Relaxed structures: Pnma TiSi(110) on Fm-3m Cu(110)

1 cell of TiSi(110) on 4 of Cu(110), with [001] along [1-10]; the film is strained by +1.2% and −4.1% in the plane and +0.7% along its normal. The learned potential PET-MAD placed the film on the substrate, for up to three pairs of terminations. DFT then relaxed up to 6 Å on each side of the interface, with the rest of the substrate held and the rest of the film rigid, and the same atoms of each slab alone.

The interface (40 Cu, 16 Si and 16 Ti atoms), relaxed in r2SCAN+rVV10:
72
Lattice="5.0479 0 0 0 7.1388 0 0 0 38.4" pbc="T T F"
Cu 1.266 1.783 7.152
Cu 3.789 1.783 7.152
Cu 1.266 5.352 7.152
Cu 3.789 5.352 7.152
Cu 0.004 3.568 8.287
Cu 2.528 3.568 8.287
Cu 0.004 7.137 8.287
Cu 2.528 7.137 8.287
Cu 1.267 1.785 9.584
Cu 3.791 1.785 9.584
Cu 1.267 5.354 9.584
Cu 3.791 5.354 9.584
Cu 0.001 0 10.819
Cu 2.525 0 10.819
Cu 0.001 3.569 10.819
Cu 2.525 3.569 10.819
Cu 1.262 1.785 12.058
Cu 3.786 1.785 12.058
Cu 1.262 5.354 12.058
Cu 3.786 5.354 12.058
Cu 0.001 0 13.313
Cu 0.001 3.566 13.325
Cu 2.533 3.568 13.316
Cu 2.529 7.135 13.314
Cu 1.271 1.785 14.599
Cu 3.795 1.788 14.582
Cu 3.798 5.343 14.62
Cu 1.267 5.351 14.554
Cu 0.025 3.57 15.843
Cu 2.535 3.59 15.829
Cu 0 7.133 15.817
Cu 2.538 7.13 15.805
Cu 1.259 1.852 17.109
Cu 3.774 1.89 17.071
Cu 1.274 5.316 17.051
Cu 3.864 5.225 17.214
Cu 2.583 0.002 18.188
Cu 5.005 0.136 18.204
Cu 2.433 3.528 18.449
Cu 5.008 3.242 18.923
Si 3.702 5.229 19.647
Ti 1.156 5.691 19.673
Si 1.314 1.265 19.805
Ti 3.746 0.562 20.527
Ti 2.467 3.275 21.064
Si 4.947 2.636 21.298
Si 2.46 5.667 21.742
Ti 4.999 5.019 22.106
Ti 1.232 0.604 22.479
Si 3.837 7.077 22.995
Si 1.253 2.984 23.271
Ti 3.724 2.331 23.657
Ti 2.45 5.038 24.182
Si 4.902 4.371 24.569
Si 2.373 0.314 24.845
Ti 4.968 6.772 25.275
Ti 1.205 2.362 25.759
Si 3.808 1.672 26.174
Si 1.281 4.755 26.437
Ti 3.727 4.081 26.827
Ti 2.443 6.781 27.371
Si 4.93 6.115 27.756
Si 2.346 2.028 27.997
Ti 4.966 1.346 28.464
Ti 1.18 4.063 28.897
Si 3.753 3.407 29.274
Si 1.242 6.382 29.848
Ti 3.721 5.797 29.944
Ti 2.454 1.391 30.425
Si 4.896 0.678 31.075
Ti 0.004 3.141 31.341
Si 2.523 3.846 31.274

The strained slab of Pnma TiSi(110) alone (16 Si and 16 Ti atoms), relaxed in r2SCAN+rVV10:
32
Lattice="5.0479 0 0 0 7.1388 0 0 0 25.6" pbc="T T F"
Ti 1.154 5.867 6.945
Si 3.669 5.159 7.014
Si 1.33 1.187 7.227
Ti 3.748 0.476 7.854
Ti 2.496 3.222 8.338
Si 4.97 2.625 8.443
Si 2.457 5.615 9.018
Ti 5.028 4.969 9.369
Ti 1.239 0.523 9.849
Si 3.842 7.003 10.305
Si 1.263 2.914 10.538
Ti 3.749 2.263 10.934
Ti 2.474 4.959 11.459
Si 4.926 4.298 11.848
Si 2.401 0.236 12.154
Ti 4.998 6.699 12.563
Ti 1.235 2.289 13.047
Si 3.838 1.599 13.462
Si 1.312 4.681 13.726
Ti 3.757 4.008 14.115
Ti 2.473 6.707 14.659
Si 4.96 6.042 15.044
Si 2.377 1.955 15.286
Ti 4.997 1.273 15.752
Ti 1.211 3.989 16.185
Si 3.783 3.334 16.562
Si 1.273 6.308 17.137
Ti 3.751 5.724 17.232
Ti 2.485 1.318 17.713
Si 4.926 0.605 18.363
Ti 0.034 3.068 18.629
Si 2.554 3.773 18.562

The interface (40 Cu, 16 Si and 16 Ti atoms), relaxed in r2SCAN+rVV10:
72
Lattice="5.0479 0 0 0 7.1388 0 0 0 38.4" pbc="T T F"
Cu 1.266 1.783 6.934
Cu 3.789 1.783 6.934
Cu 1.266 5.352 6.934
Cu 3.789 5.352 6.934
Cu 0.004 3.568 8.069
Cu 2.528 3.568 8.069
Cu 0.004 7.137 8.069
Cu 2.528 7.137 8.069
Cu 1.267 1.785 9.367
Cu 3.791 1.785 9.367
Cu 1.267 5.354 9.367
Cu 3.791 5.354 9.367
Cu 0.001 0 10.602
Cu 2.525 0 10.602
Cu 0.001 3.569 10.602
Cu 2.525 3.569 10.602
Cu 1.262 1.785 11.84
Cu 3.786 1.785 11.84
Cu 1.262 5.354 11.84
Cu 3.786 5.354 11.84
Cu 0.001 3.578 13.106
Cu 2.519 3.578 13.097
Cu 0.001 7.132 13.098
Cu 2.522 7.133 13.104
Cu 3.778 1.789 14.344
Cu 1.252 1.787 14.366
Cu 1.274 5.368 14.403
Cu 3.787 5.353 14.39
Cu 0.022 3.628 15.625
Cu 2.547 3.613 15.616
Cu 2.527 7.109 15.632
Cu 5.032 7.102 15.604
Cu 1.367 1.859 16.811
Cu 3.9 1.891 16.754
Cu 1.204 5.232 17.002
Cu 3.74 5.269 17.054
Cu 0.186 0.134 17.984
Cu 2.777 0.301 18.055
Cu 0.069 3.23 18.378
Cu 2.616 3.335 18.405
Si 2.018 5.602 19.163
Ti 4.574 5.45 19.608
Ti 1.123 1.15 20.069
Si 3.656 0.536 20.246
Si 1.157 3.594 20.506
Ti 3.633 2.907 21.067
Ti 2.327 5.606 21.669
Si 4.797 4.899 22.026
Si 2.302 0.874 22.256
Ti 4.864 0.184 22.651
Ti 1.117 2.917 23.11
Si 3.704 2.244 23.564
Si 1.149 5.318 23.88
Ti 3.6 4.642 24.273
Ti 2.316 0.245 24.753
Si 4.764 6.693 25.167
Si 2.241 2.625 25.448
Ti 4.843 1.933 25.863
Ti 1.079 4.666 26.327
Si 3.686 3.98 26.74
Si 1.171 7.054 27.016
Ti 3.613 6.368 27.467
Ti 2.328 1.952 27.945
Si 4.813 1.274 28.316
Si 2.258 4.36 28.598
Ti 4.852 3.663 29.001
Ti 1.047 6.355 29.453
Si 3.613 5.676 30.073
Si 1.067 1.527 30.405
Ti 3.56 1.004 30.458
Ti 2.296 3.612 30.971
Si 4.82 3.121 31.561

The strained slab of Pnma TiSi(110) alone (16 Si and 16 Ti atoms), relaxed in r2SCAN+rVV10:
32
Lattice="5.0479 0 0 0 7.1388 0 0 0 25.6" pbc="T T F"
Si 2.289 6.124 6.53
Ti 4.82 5.616 7.106
Ti 1.034 1.096 7.616
Si 3.599 0.579 7.662
Si 1.117 3.557 8.017
Ti 3.6 2.883 8.625
Ti 2.352 5.579 9.077
Si 4.803 4.884 9.483
Si 2.296 0.842 9.761
Ti 4.856 0.163 10.132
Ti 1.093 2.885 10.627
Si 3.691 2.205 11.08
Si 1.159 5.299 11.343
Ti 3.605 4.614 11.747
Ti 2.315 0.214 12.245
Si 4.763 6.662 12.659
Si 2.24 2.594 12.941
Ti 4.842 1.902 13.356
Ti 1.078 4.635 13.819
Si 3.685 3.95 14.232
Si 1.17 7.023 14.508
Ti 3.612 6.337 14.959
Ti 2.327 1.922 15.437
Si 4.812 1.244 15.808
Si 2.257 4.329 16.09
Ti 4.851 3.632 16.493
Ti 1.046 6.324 16.945
Si 3.612 5.645 17.565
Ti 3.559 0.973 17.95
Si 1.065 1.496 17.897
Ti 2.295 3.581 18.463
Si 4.819 3.09 19.053
